Relaxed surfaces of RuIr3O8 (Immm)

Miller indices refer to the conventional cell with roughly a = 6.4 Å, b = 6.4 Å, c = 6.4 Å. A slab's termination, or an adsorbate's site, needn't be the most stable one. Unless it was free, the lattice is the bulk crystal's, which may come from another functional.

A (001) slab (9 Ir, 24 O and 3 Ru atoms), relaxed in RPBE:
36
Lattice="6.3592 0 0 0 6.4499 0 0 0 23.3694" pbc="T T F"
O 0 0 7.23
O 3.18 0 7.238
Ir 1.584 0 8.415
Ir 4.775 0 8.415
O 1.597 1.995 8.394
O 4.762 1.995 8.394
O 1.597 4.455 8.394
O 4.762 4.455 8.394
Ir 0 3.225 8.496
Ru 3.18 3.225 8.539
O 0 0 9.704
O 3.18 0 9.687
O 3.18 3.225 10.434
O 0 3.225 10.451
Ru 0 0 11.685
Ir 3.18 0 11.685
O 1.586 1.235 11.685
O 4.773 1.235 11.685
Ir 1.599 3.225 11.685
Ir 4.76 3.225 11.685
O 1.586 5.215 11.685
O 4.773 5.215 11.685
O 0 3.225 12.918
O 3.18 3.225 12.935
O 0 0 13.665
O 3.18 0 13.683
Ru 3.18 3.225 14.831
Ir 0 3.225 14.874
Ir 1.584 0 14.954
Ir 4.775 0 14.954
O 1.597 1.995 14.975
O 4.762 1.995 14.975
O 1.597 4.455 14.975
O 4.762 4.455 14.975
O 0 0 16.14
O 3.18 0 16.131

A (001) slab with O added as an adsorbate (9 Ir, 25 O and 3 Ru atoms), relaxed in RPBE with the first 22 atoms held:
37
Lattice="6.3592 0 0 0 6.4499 0 0 0 23.3694" pbc="T T F"
O 0 0 5.98
O 3.18 0 5.988
O 1.597 1.995 7.144
O 4.762 1.995 7.144
O 1.597 4.455 7.144
O 4.762 4.455 7.144
Ir 1.584 0 7.165
Ir 4.775 0 7.165
Ir 0 3.225 7.246
Ru 3.18 3.225 7.289
O 3.18 0 8.437
O 0 0 8.454
O 0 3.225 9.201
O 3.18 3.225 9.184
Ru 0 0 10.435
Ir 3.18 0 10.435
O 1.586 1.235 10.435
O 4.773 1.235 10.435
Ir 1.599 3.225 10.435
Ir 4.76 3.225 10.435
O 1.586 5.215 10.435
O 4.773 5.215 10.435
O 0 3.225 11.65
O 3.18 3.225 11.712
O 0 0 12.404
O 3.18 0 12.412
Ir 0 3.225 13.58
Ir 1.588 0 13.671
Ir 4.771 0 13.671
O 1.593 1.994 13.684
O 4.766 1.994 13.684
O 1.593 4.456 13.684
O 4.766 4.456 13.684
Ru 3.179 3.225 13.879
O 3.18 0 14.841
O 0 0 14.853
O 3.179 3.225 15.582

A (001) slab with O added as an adsorbate (9 Ir, 25 O and 3 Ru atoms), relaxed in RPBE with the first 22 atoms held:
37
Lattice="6.3592 0 0 0 6.4499 0 0 0 23.3694" pbc="T T F"
O 0 0 5.98
O 3.18 0 5.988
O 1.597 1.995 7.144
O 4.762 1.995 7.144
O 1.597 4.455 7.144
O 4.762 4.455 7.144
Ir 1.584 0 7.165
Ir 4.775 0 7.165
Ir 0 3.225 7.246
Ru 3.18 3.225 7.289
O 3.18 0 8.437
O 0 0 8.454
O 0 3.225 9.201
O 3.18 3.225 9.184
Ru 0 0 10.435
Ir 3.18 0 10.435
O 1.586 1.235 10.435
O 4.773 1.235 10.435
Ir 1.599 3.225 10.435
Ir 4.76 3.225 10.435
O 1.586 5.215 10.435
O 4.773 5.215 10.435
O 0 3.225 11.704
O 3.18 3.225 11.666
O 0 0 12.396
O 3.18 0 12.421
Ru 3.18 3.225 13.551
Ir 1.58 0 13.677
Ir 4.779 0 13.677
O 1.595 1.996 13.671
O 4.764 1.996 13.671
O 1.595 4.453 13.671
O 4.764 4.453 13.671
Ir 0 3.225 13.801
O 0 0 14.852
O 3.18 6.449 14.851
O 0 3.225 15.569

A (001) slab with CO added as an adsorbate (1 C, 9 Ir, 25 O and 3 Ru atoms), relaxed in RPBE with the first 22 atoms held:
38
Lattice="6.3592 0 0 0 6.4499 0 0 0 23.3694" pbc="T T F"
O 0 0 5.98
O 3.18 0 5.988
O 1.597 1.995 7.144
O 4.762 1.995 7.144
O 1.597 4.455 7.144
O 4.762 4.455 7.144
Ir 1.584 0 7.165
Ir 4.775 0 7.165
Ir 0 3.225 7.246
Ru 3.18 3.225 7.289
O 3.18 0 8.437
O 0 0 8.454
O 0 3.225 9.201
O 3.18 3.225 9.184
Ru 0 0 10.435
Ir 3.18 0 10.435
O 1.586 1.235 10.435
O 4.773 1.235 10.435
Ir 1.599 3.225 10.435
Ir 4.76 3.225 10.435
O 1.586 5.215 10.435
O 4.773 5.215 10.435
O 0 3.225 11.694
O 3.18 3.225 11.656
O 0 0 12.417
O 3.18 0 12.429
Ru 3.18 3.224 13.533
Ir 1.587 -0.001 13.698
Ir 4.772 -0.001 13.698
O 1.629 1.978 13.698
O 4.731 1.978 13.698
O 1.629 4.47 13.697
O 4.731 4.47 13.697
Ir 0 3.224 13.791
O 0 6.449 14.888
O 3.18 6.449 14.884
C 0 3.223 15.654
O 6.359 3.223 16.807

A (001) slab (9 Ir, 24 O and 3 Ru atoms, net moment 0.2 μB), relaxed in r2SCAN:
36
Lattice="6.301 0 0 0 6.3425 0 0 0 23.2079" pbc="T T F"
O 0 0 7.23
O 3.15 0 7.23
Ir 1.571 0 8.397
Ir 4.73 0 8.397
O 1.582 1.958 8.395
O 4.719 1.958 8.395
O 1.582 4.384 8.395
O 4.719 4.384 8.395
Ir 0 3.171 8.476
Ru 3.15 3.171 8.507
O 3.15 0 9.643
O 0 0 9.657
O 0 3.171 10.391
O 3.15 3.171 10.379
Ru 0 0 11.604
Ir 3.15 0 11.604
O 1.572 1.214 11.604
O 4.729 1.214 11.604
Ir 1.583 3.171 11.604
Ir 4.718 3.171 11.604
O 1.572 5.129 11.604
O 4.729 5.129 11.604
O 0 3.171 12.817
O 3.15 3.171 12.829
O 0 0 13.55
O 3.15 0 13.565
Ir 0 3.171 14.732
Ru 3.15 3.171 14.701
Ir 1.571 0 14.811
Ir 4.73 0 14.811
O 1.582 1.958 14.813
O 4.719 1.958 14.813
O 1.582 4.384 14.813
O 4.719 4.384 14.813
O 0 0 15.978
O 3.15 0 15.978

A (001) slab with OH added as an adsorbate (1 H, 9 Ir, 25 O and 3 Ru atoms, net moment 0.8 μB), relaxed in r2SCAN with the first 22 atoms held:
38
Lattice="6.301 0 0 0 6.3425 0 0 0 23.2079" pbc="T T F"
O 0 0 5.98
O 3.15 0 5.98
Ir 1.571 0 7.147
Ir 4.73 0 7.147
O 1.582 1.958 7.145
O 4.719 1.958 7.145
O 1.582 4.384 7.145
O 4.719 4.384 7.145
Ir 0 3.171 7.226
Ru 3.15 3.171 7.257
O 0 0 8.407
O 3.15 0 8.393
O 0 3.171 9.141
O 3.15 3.171 9.129
Ru 0 0 10.354
Ir 3.15 0 10.354
O 1.572 1.214 10.354
O 4.729 1.214 10.354
Ir 1.583 3.171 10.354
Ir 4.718 3.171 10.354
O 1.572 5.129 10.354
O 4.729 5.129 10.354
O 0.003 3.168 11.585
O 3.148 3.168 11.565
O 0.002 0.012 12.296
O 3.149 0.012 12.312
Ru 3.157 3.185 13.432
O 4.711 1.973 13.544
O 4.712 4.398 13.517
Ir 1.57 0.015 13.561
Ir 4.73 0.014 13.557
O 1.59 1.977 13.56
Ir 6.3 3.188 13.562
O 1.592 4.396 13.554
O 3.15 0.009 14.725
O 6.3 0.008 14.719
O 6.186 3.218 15.467
H 0.742 3.372 15.887

A (001) slab with O2H added as an adsorbate (1 H, 9 Ir, 26 O and 3 Ru atoms, net moment 0.7 μB), relaxed in r2SCAN with the first 22 atoms held:
39
Lattice="6.301 0 0 0 6.3425 0 0 0 23.2079" pbc="T T F"
O 0 0 5.98
O 3.15 0 5.98
Ir 1.571 0 7.147
Ir 4.73 0 7.147
O 1.582 1.958 7.145
O 4.719 1.958 7.145
O 1.582 4.384 7.145
O 4.719 4.384 7.145
Ir 0 3.171 7.226
Ru 3.15 3.171 7.257
O 0 0 8.407
O 3.15 0 8.393
O 0 3.171 9.141
O 3.15 3.171 9.129
Ru 0 0 10.354
Ir 3.15 0 10.354
O 1.572 1.214 10.354
O 4.729 1.214 10.354
Ir 1.583 3.171 10.354
Ir 4.718 3.171 10.354
O 1.572 5.129 10.354
O 4.729 5.129 10.354
O 0 3.176 11.573
O 3.15 3.168 11.571
O 0 0.013 12.315
O 3.15 0.01 12.304
Ru 3.15 3.192 13.447
Ir 1.601 0.018 13.545
Ir 4.7 0.018 13.545
O 1.587 1.973 13.573
O 4.713 1.973 13.573
Ir 0 3.192 13.592
O 1.592 4.408 13.558
O 4.709 4.408 13.558
O 3.15 0.017 14.719
O 0 6.325 14.801
H 0 0.767 15.425
O 0 3.266 15.567
O 6.3 2.16 16.243

A (001) slab with O2H added as an adsorbate (1 H, 9 Ir, 26 O and 3 Ru atoms, net moment 0.5 μB), relaxed in r2SCAN with the first 22 atoms held:
39
Lattice="6.301 0 0 0 6.3425 0 0 0 23.2079" pbc="T T F"
O 0 0 5.98
O 3.15 0 5.98
Ir 1.571 0 7.147
Ir 4.73 0 7.147
O 1.582 1.958 7.145
O 4.719 1.958 7.145
O 1.582 4.384 7.145
O 4.719 4.384 7.145
Ir 0 3.171 7.226
Ru 3.15 3.171 7.257
O 0 0 8.407
O 3.15 0 8.393
O 0 3.171 9.141
O 3.15 3.171 9.129
Ru 0 0 10.354
Ir 3.15 0 10.354
O 1.572 1.214 10.354
O 4.729 1.214 10.354
Ir 1.583 3.171 10.354
Ir 4.718 3.171 10.354
O 1.572 5.129 10.354
O 4.729 5.129 10.354
O 3.184 3.158 11.585
O 6.264 3.154 11.579
O 3.174 0.021 12.307
O 6.286 0.027 12.291
O 1.591 4.417 13.341
O 1.603 1.958 13.444
Ir 1.576 0.015 13.513
Ir 0.056 3.189 13.548
Ru 3.134 3.188 13.496
Ir 4.738 0.012 13.574
O 4.734 4.395 13.599
O 4.727 1.976 13.65
O 0.032 6.337 14.705
O 3.128 6.291 14.718
O 0.522 3.296 15.438
O 2.001 3.327 15.6
H 2.105 4.238 15.932

A (001) slab with C added as an adsorbate (1 C, 9 Ir, 24 O and 3 Ru atoms), relaxed in RPBE with the first 22 atoms held:
37
Lattice="6.3592 0 0 0 6.4499 0 0 0 23.3694" pbc="T T F"
O 0 0 5.98
O 3.18 0 5.988
O 1.597 1.995 7.144
O 4.762 1.995 7.144
O 1.597 4.455 7.144
O 4.762 4.455 7.144
Ir 1.584 0 7.165
Ir 4.775 0 7.165
Ir 0 3.225 7.246
Ru 3.18 3.225 7.289
O 3.18 0 8.437
O 0 0 8.454
O 0 3.225 9.201
O 3.18 3.225 9.184
Ru 0 0 10.435
Ir 3.18 0 10.435
O 1.586 1.235 10.435
O 4.773 1.235 10.435
Ir 1.599 3.225 10.435
Ir 4.76 3.225 10.435
O 1.586 5.215 10.435
O 4.773 5.215 10.435
O 0 3.225 11.653
O 3.18 3.225 11.672
O 0 0 12.423
O 3.18 0 12.438
Ru 3.18 3.225 13.549
Ir 1.583 0 13.711
Ir 4.777 0 13.711
O 1.612 1.983 13.727
O 4.748 1.983 13.727
O 1.612 4.466 13.728
O 4.748 4.466 13.727
Ir 0 3.224 14.048
O 0 0 14.901
O 3.18 0.001 14.888
C 6.358 3.223 15.755

A (001) slab with C added as an adsorbate (1 C, 9 Ir, 24 O and 3 Ru atoms), relaxed in RPBE with the first 22 atoms held:
37
Lattice="6.3592 0 0 0 6.4499 0 0 0 23.3694" pbc="T T F"
O 0 0 5.98
O 3.18 0 5.988
O 1.597 1.995 7.144
O 4.762 1.995 7.144
O 1.597 4.455 7.144
O 4.762 4.455 7.144
Ir 1.584 0 7.165
Ir 4.775 0 7.165
Ir 0 3.225 7.246
Ru 3.18 3.225 7.289
O 3.18 0 8.437
O 0 0 8.454
O 0 3.225 9.201
O 3.18 3.225 9.184
Ru 0 0 10.435
Ir 3.18 0 10.435
O 1.586 1.235 10.435
O 4.773 1.235 10.435
Ir 1.599 3.225 10.435
Ir 4.76 3.225 10.435
O 1.586 5.215 10.435
O 4.773 5.215 10.435
O 0 3.225 11.676
O 3.18 3.225 11.686
O 0 0.002 12.346
O 3.18 0.001 12.44
Ir 0.001 3.225 13.635
Ru 3.18 3.226 13.575
Ir 1.624 0 13.749
Ir 4.738 0 13.75
O 1.613 2.005 13.762
O 4.748 2.006 13.762
O 1.613 4.446 13.761
O 4.748 4.446 13.762
O 0.002 0.001 14.846
C 3.182 0.01 15.149
O 3.18 0.027 16.335

A (001) slab (9 Ir, 24 O and 3 Ru atoms), relaxed in RPBE with the first 22 atoms held:
36
Lattice="6.3592 0 0 0 6.4499 0 0 0 23.3694" pbc="T T F"
O 0 0 5.98
O 3.18 0 5.988
O 1.597 1.995 7.144
O 4.762 1.995 7.144
O 1.597 4.455 7.144
O 4.762 4.455 7.144
Ir 1.584 0 7.165
Ir 4.775 0 7.165
Ir 0 3.225 7.246
Ru 3.18 3.225 7.289
O 3.18 0 8.437
O 0 0 8.454
O 0 3.225 9.201
O 3.18 3.225 9.184
Ru 0 0 10.435
Ir 3.18 0 10.435
O 1.586 1.235 10.435
O 4.773 1.235 10.435
Ir 1.599 3.225 10.435
Ir 4.76 3.225 10.435
O 1.586 5.215 10.435
O 4.773 5.215 10.435
O 0 3.225 11.669
O 3.18 3.225 11.686
O 0 0 12.415
O 3.18 0 12.433
Ir 0 3.224 13.625
Ru 3.18 3.225 13.582
Ir 1.584 0 13.704
Ir 4.775 0 13.704
O 1.597 1.994 13.725
O 4.762 1.994 13.725
O 1.597 4.455 13.726
O 4.762 4.455 13.725
O 0 0 14.89
O 3.18 0.001 14.882

A (001) slab with H added as an adsorbate (1 H, 9 Ir, 24 O and 3 Ru atoms, net moment 0.9 μB), relaxed in r2SCAN with the first 22 atoms held:
37
Lattice="6.301 0 0 0 6.3425 0 0 0 23.2079" pbc="T T F"
O 0 0 5.98
O 3.15 0 5.98
Ir 1.571 0 7.147
Ir 4.73 0 7.147
O 1.582 1.958 7.145
O 4.719 1.958 7.145
O 1.582 4.384 7.145
O 4.719 4.384 7.145
Ir 0 3.171 7.226
Ru 3.15 3.171 7.257
O 0 0 8.407
O 3.15 0 8.393
O 0 3.171 9.141
O 3.15 3.171 9.129
Ru 0 0 10.354
Ir 3.15 0 10.354
O 1.572 1.214 10.354
O 4.729 1.214 10.354
Ir 1.583 3.171 10.354
Ir 4.718 3.171 10.354
O 1.572 5.129 10.354
O 4.729 5.129 10.354
O 0 3.151 11.569
O 3.15 3.163 11.582
O 0 0.026 12.305
O 3.15 0.016 12.333
Ir 0 3.19 13.492
Ru 3.15 3.198 13.452
Ir 1.538 0.016 13.55
Ir 4.763 0.016 13.55
O 1.586 1.976 13.613
O 4.715 1.976 13.613
O 1.577 4.404 13.57
O 4.724 4.404 13.57
O 0 0.01 14.738
O 3.15 6.259 14.843
H 3.15 0.594 15.528

A (001) slab with H added as an adsorbate (1 H, 9 Ir, 24 O and 3 Ru atoms, net moment 0.8 μB), relaxed in r2SCAN with the first 22 atoms held:
37
Lattice="6.301 0 0 0 6.3425 0 0 0 23.2079" pbc="T T F"
O 0 0 5.98
O 3.15 0 5.98
Ir 1.571 0 7.147
Ir 4.73 0 7.147
O 1.582 1.958 7.145
O 4.719 1.958 7.145
O 1.582 4.384 7.145
O 4.719 4.384 7.145
Ir 0 3.171 7.226
Ru 3.15 3.171 7.257
O 0 0 8.407
O 3.15 0 8.393
O 0 3.171 9.141
O 3.15 3.171 9.129
Ru 0 0 10.354
Ir 3.15 0 10.354
O 1.572 1.214 10.354
O 4.729 1.214 10.354
Ir 1.583 3.171 10.354
Ir 4.718 3.171 10.354
O 1.572 5.129 10.354
O 4.729 5.129 10.354
O 0 3.171 11.568
O 3.15 3.171 11.582
O 0 0 12.312
O 3.151 0 12.334
Ir 0 3.171 13.49
Ru 3.151 3.171 13.452
Ir 1.531 0 13.552
Ir 4.77 0 13.552
O 1.579 1.958 13.589
O 4.723 1.958 13.589
O 1.579 4.385 13.589
O 4.723 4.385 13.589
O 0 0 14.751
O 3.151 0 14.793
H 3.149 0 15.752

A (001) slab with O added as an adsorbate (9 Ir, 25 O and 3 Ru atoms, net moment 1 μB), relaxed in r2SCAN with the first 22 atoms held:
37
Lattice="6.301 0 0 0 6.3425 0 0 0 23.2079" pbc="T T F"
O 0 0 5.98
O 3.15 0 5.98
Ir 1.571 0 7.147
Ir 4.73 0 7.147
O 1.582 1.958 7.145
O 4.719 1.958 7.145
O 1.582 4.384 7.145
O 4.719 4.384 7.145
Ir 0 3.171 7.226
Ru 3.15 3.171 7.257
O 0 0 8.407
O 3.15 0 8.393
O 0 3.171 9.141
O 3.15 3.171 9.129
Ru 0 0 10.354
Ir 3.15 0 10.354
O 1.572 1.214 10.354
O 4.729 1.214 10.354
Ir 1.583 3.171 10.354
Ir 4.718 3.171 10.354
O 1.572 5.129 10.354
O 4.729 5.129 10.354
O 0 3.171 11.591
O 3.15 3.171 11.563
O 0 0 12.293
O 3.15 0 12.306
Ru 3.15 3.171 13.429
O 1.589 1.963 13.536
O 4.712 1.963 13.535
O 1.589 4.379 13.535
O 4.712 4.379 13.535
Ir 1.568 0 13.55
Ir 4.733 0 13.55
Ir 0 3.171 13.652
O 0 0 14.708
O 3.15 0 14.707
O 0 3.171 15.413

A (001) slab with O added as an adsorbate (9 Ir, 25 O and 3 Ru atoms, net moment 0.7 μB), relaxed in r2SCAN with the first 22 atoms held:
37
Lattice="6.301 0 0 0 6.3425 0 0 0 23.2079" pbc="T T F"
O 0 0 5.98
O 3.15 0 5.98
Ir 1.571 0 7.147
Ir 4.73 0 7.147
O 1.582 1.958 7.145
O 4.719 1.958 7.145
O 1.582 4.384 7.145
O 4.719 4.384 7.145
Ir 0 3.171 7.226
Ru 3.15 3.171 7.257
O 0 0 8.407
O 3.15 0 8.393
O 0 3.171 9.141
O 3.15 3.171 9.129
Ru 0 0 10.354
Ir 3.15 0 10.354
O 1.572 1.214 10.354
O 4.729 1.214 10.354
Ir 1.583 3.171 10.354
Ir 4.718 3.171 10.354
O 1.572 5.129 10.354
O 4.729 5.129 10.354
O 0 3.171 11.548
O 3.15 3.171 11.606
O 0 0 12.285
O 3.151 0.001 12.301
Ir 0 3.172 13.442
Ir 1.574 0.001 13.533
Ir 4.727 0.001 13.533
O 1.579 1.959 13.523
O 4.722 1.959 13.523
O 1.579 4.385 13.523
O 4.721 4.385 13.523
Ru 3.15 3.172 13.704
O 0 0 14.694
O 3.15 0.001 14.692
O 3.15 3.171 15.387

A (001) slab with CO added as an adsorbate (1 C, 9 Ir, 25 O and 3 Ru atoms, net moment 0.2 μB), relaxed in r2SCAN with the first 22 atoms held:
38
Lattice="6.301 0 0 0 6.3425 0 0 0 23.2079" pbc="T T F"
O 0 0 5.98
O 3.15 0 5.98
Ir 1.571 0 7.147
Ir 4.73 0 7.147
O 1.582 1.958 7.145
O 4.719 1.958 7.145
O 1.582 4.384 7.145
O 4.719 4.384 7.145
Ir 0 3.171 7.226
Ru 3.15 3.171 7.257
O 0 0 8.407
O 3.15 0 8.393
O 0 3.171 9.141
O 3.15 3.171 9.129
Ru 0 0 10.354
Ir 3.15 0 10.354
O 1.572 1.214 10.354
O 4.729 1.214 10.354
Ir 1.583 3.171 10.354
Ir 4.718 3.171 10.354
O 1.572 5.129 10.354
O 4.729 5.129 10.354
O 0 3.172 11.59
O 3.15 3.171 11.555
O 0 -0.001 12.301
O 3.15 6.342 12.312
Ru 3.15 3.17 13.411
O 1.608 1.948 13.545
O 4.693 1.947 13.545
O 1.608 4.393 13.547
O 4.693 4.393 13.546
Ir 0 3.17 13.641
Ir 1.574 6.342 13.559
Ir 4.726 6.342 13.558
O 0 0 14.731
O 3.15 0 14.73
C 6.296 3.167 15.493
O 6.29 3.163 16.631

A (001) slab with S added as an adsorbate (9 Ir, 24 O, 3 Ru and 1 S atoms, net moment 0.8 μB), relaxed in r2SCAN with the first 22 atoms held:
37
Lattice="6.301 0 0 0 6.3425 0 0 0 23.2079" pbc="T T F"
O 0 0 5.98
O 3.15 0 5.98
Ir 1.571 0 7.147
Ir 4.73 0 7.147
O 1.582 1.958 7.145
O 4.719 1.958 7.145
O 1.582 4.384 7.145
O 4.719 4.384 7.145
Ir 0 3.171 7.226
Ru 3.15 3.171 7.257
O 0 0 8.407
O 3.15 0 8.393
O 0 3.171 9.141
O 3.15 3.171 9.129
Ru 0 0 10.354
Ir 3.15 0 10.354
O 1.572 1.214 10.354
O 4.729 1.214 10.354
Ir 1.583 3.171 10.354
Ir 4.718 3.171 10.354
O 1.572 5.129 10.354
O 4.729 5.129 10.354
O 0 3.249 11.568
O 3.15 3.225 11.56
O 3.15 6.111 12.302
O 0 6.239 12.332
O 1.617 1.854 13.346
O 4.684 1.854 13.346
Ru 3.15 3.097 13.424
Ir 0 3.003 13.644
Ir 1.601 6.269 13.555
Ir 4.7 6.269 13.555
O 1.57 4.279 13.73
O 4.731 4.279 13.73
O 3.15 0.032 14.716
O 0 0.299 14.873
S 0 1.86 15.597

A (001) slab (12 Ir, 32 O and 4 Ru atoms, net moment 0.6 μB), relaxed in r2SCAN:
48
Lattice="6.301 0 0 0 6.3425 0 0 0 26.3811" pbc="T T F"
O 0 0 7.21
O 3.15 0 7.208
Ir 1.571 0 8.377
Ir 4.73 0 8.377
O 1.584 1.958 8.404
O 4.717 1.958 8.404
O 1.584 4.385 8.404
O 4.717 4.385 8.404
Ir 0 3.171 8.496
Ru 3.15 3.171 8.529
O 0 0 9.631
O 3.15 0 9.615
O 0 3.171 10.415
O 3.15 3.171 10.409
Ru 0 0 11.559
Ir 3.15 0 11.566
O 1.572 1.216 11.585
O 4.729 1.216 11.585
Ir 1.582 3.171 11.629
Ir 4.719 3.171 11.629
O 1.572 5.127 11.585
O 4.729 5.127 11.585
O 0 3.171 12.851
O 3.15 3.171 12.859
O 0 0 13.522
O 3.15 0 13.53
Ir 1.568 0 14.752
Ir 4.733 0 14.752
O 1.579 1.956 14.796
O 4.722 1.956 14.796
Ir 0 3.171 14.815
Ru 3.15 3.171 14.822
O 1.579 4.387 14.796
O 4.722 4.387 14.796
O 0 0 15.972
O 3.15 0 15.966
O 0 3.171 16.766
O 3.15 3.171 16.75
Ru 0 0 17.852
Ir 3.15 0 17.885
O 1.567 1.213 17.977
O 4.734 1.213 17.977
Ir 1.579 3.171 18.004
Ir 4.722 3.171 18.004
O 1.567 5.129 17.977
O 4.734 5.129 17.977
O 0 3.171 19.173
O 3.15 3.171 19.171

A (010) slab (12 Ir, 32 O and 4 Ru atoms, net moment 4.8 μB), relaxed in r2SCAN:
48
Lattice="6.301 0 0 0 6.3464 0 0 0 26.3661" pbc="T T F"
O 1.544 0 7.234
O 4.757 0 7.234
Ru 0 0 8.295
O 0 1.977 8.324
O 0 4.37 8.324
Ir 3.15 0 8.42
O 3.15 1.955 8.41
O 3.15 4.391 8.41
Ir 1.571 3.173 8.488
Ir 4.73 3.173 8.488
O 1.55 0 9.629
O 4.751 0 9.629
O 1.586 3.173 10.404
O 4.715 3.173 10.404
Ir 1.578 0 11.577
Ir 4.723 0 11.577
O 0 1.215 11.588
O 3.15 1.219 11.578
Ir 0 3.173 11.615
Ru 3.15 3.173 11.607
O 0 5.132 11.588
O 3.15 5.128 11.578
O 1.58 3.173 12.836
O 4.721 3.173 12.836
O 1.57 0 13.53
O 4.73 0 13.53
Ru 0 0 14.76
Ir 3.15 0 14.751
O 0 1.954 14.788
O 3.15 1.958 14.778
Ir 1.572 3.173 14.789
Ir 4.728 3.173 14.789
O 0 4.392 14.788
O 3.15 4.388 14.778
O 1.565 0 15.962
O 4.736 0 15.962
O 1.601 3.173 16.737
O 4.7 3.173 16.737
Ir 1.58 0 17.878
Ir 4.721 0 17.878
Ir 0 3.173 17.947
O 0 1.218 17.956
O 3.15 1.196 18.042
O 0 5.128 17.956
O 3.15 5.15 18.042
Ru 3.15 3.173 18.071
O 1.607 3.173 19.132
O 4.694 3.173 19.132

A (211) slab (12 Ir, 32 O and 4 Ru atoms, net moment 1.3 μB), relaxed in r2SCAN:
48
Lattice="5.4819 0 0 0.0046 8.9724 0 0 0 23.7515" pbc="T T F"
O 0.221 0.882 7.28
O 2.96 1.351 7.282
O 0.225 5.37 7.294
O 2.966 5.815 7.291
Ir 1.749 0.103 8.042
Ir 4.487 2.136 8.044
Ru 1.752 4.608 8.03
Ir 4.49 6.617 8.035
O 0.654 3.116 8.78
O 3.391 3.596 8.793
O 0.641 7.611 8.792
O 3.378 8.088 8.789
O 2.023 0.851 9.835
O 4.758 1.376 9.829
O 2.004 5.341 9.805
O 4.748 5.885 9.836
Ir 0.877 2.261 10.568
Ir 3.618 4.462 10.575
Ir 0.886 6.752 10.585
Ru 3.624 8.946 10.577
O 2.495 3.09 11.38
O 5.236 3.632 11.376
O 2.501 7.582 11.381
O 5.241 8.12 11.379
O 3.819 0.849 12.376
O 1.078 1.392 12.371
O 3.819 5.334 12.372
O 1.077 5.872 12.371
Ir 5.437 0.019 13.176
Ir 2.696 2.221 13.183
Ru 5.435 4.508 13.174
Ir 2.692 6.702 13.166
O 4.297 3.105 13.923
O 1.55 3.631 13.916
O 4.312 7.569 13.915
O 1.574 8.113 13.946
O 0.182 0.885 14.958
O 2.92 1.366 14.972
O 0.2 5.366 14.963
O 2.937 5.843 14.96
Ir 4.569 2.345 15.708
Ir 1.825 4.378 15.71
Ir 4.57 6.837 15.716
Ru 1.826 8.846 15.721
O 0.613 3.13 16.47
O 3.352 3.599 16.472
O 0.612 7.639 16.46
O 3.353 8.084 16.457

A (013) slab (18 Ir, 48 O and 6 Ru atoms, net moment 2.3 μB), relaxed in r2SCAN:
72
Lattice="6.301 0 0 -3.1505 10.029 0 0 0 26.4607" pbc="T T F"
O -1.58 5.071 7.46
O 1.548 5.178 7.542
Ir 4.731 3.185 7.704
O 0.003 9.395 8.089
O 3.152 9.382 8.087
Ru 0.037 6.07 8.247
Ir 3.124 6.094 8.231
O -0.035 2.531 8.346
O 3.186 2.595 8.379
O -1.559 7.213 8.645
O 1.57 7.213 8.693
Ir -1.578 9.057 9.206
Ir 1.579 9.068 9.222
O 1.579 0.855 9.836
O 4.723 0.855 9.866
O -0.006 5.34 10.015
O 3.153 5.316 10.01
Ir 0.007 2.003 10.226
Ru 3.138 2.002 10.223
O -0.004 8.685 10.386
O 3.154 8.678 10.397
O 4.722 3.15 10.645
O 1.575 3.159 10.604
Ir -1.57 5.015 11.209
Ir 1.568 5.016 11.207
O -1.58 6.879 11.805
O 1.578 6.878 11.811
O 0.006 1.375 12.081
O 3.145 1.375 12.07
Ir -0.001 8.027 12.221
Ru 3.15 8.027 12.216
O 0 4.655 12.389
O 3.149 4.659 12.382
O -1.578 9.17 12.63
O 1.578 9.175 12.628
Ir 1.581 0.994 13.236
Ir 4.72 1.006 13.225
O 1.573 2.855 13.833
O 4.729 2.859 13.83
O 0.002 7.371 14.078
O 3.151 7.375 14.072
Ru 0.001 4.002 14.245
Ir 3.151 4.003 14.24
O -0.006 0.626 14.38
O 3.156 0.626 14.39
O -1.571 5.151 14.656
O 1.572 5.151 14.65
Ir -1.58 7.015 15.251
Ir 1.583 7.014 15.254
O -1.572 8.88 15.815
O 1.576 8.87 15.857
O 3.154 3.345 16.074
O -0.004 3.351 16.064
Ru 0.012 10.027 16.238
Ir 3.143 10.026 16.235
O 3.156 6.689 16.446
O -0.003 6.714 16.45
O 1.578 1.146 16.595
O 4.722 1.145 16.625
Ir 1.571 2.961 17.239
Ir 4.729 2.973 17.255
O 1.58 4.816 17.768
O 4.71 4.816 17.816
O -0.035 9.434 18.082
O 3.186 9.499 18.114
Ir 0.027 5.935 18.23
Ru 3.114 5.96 18.214
O -0.001 2.648 18.373
O 3.148 2.635 18.371
Ir -1.58 8.845 18.757
O 1.602 6.852 18.919
O -1.571 6.959 19.001
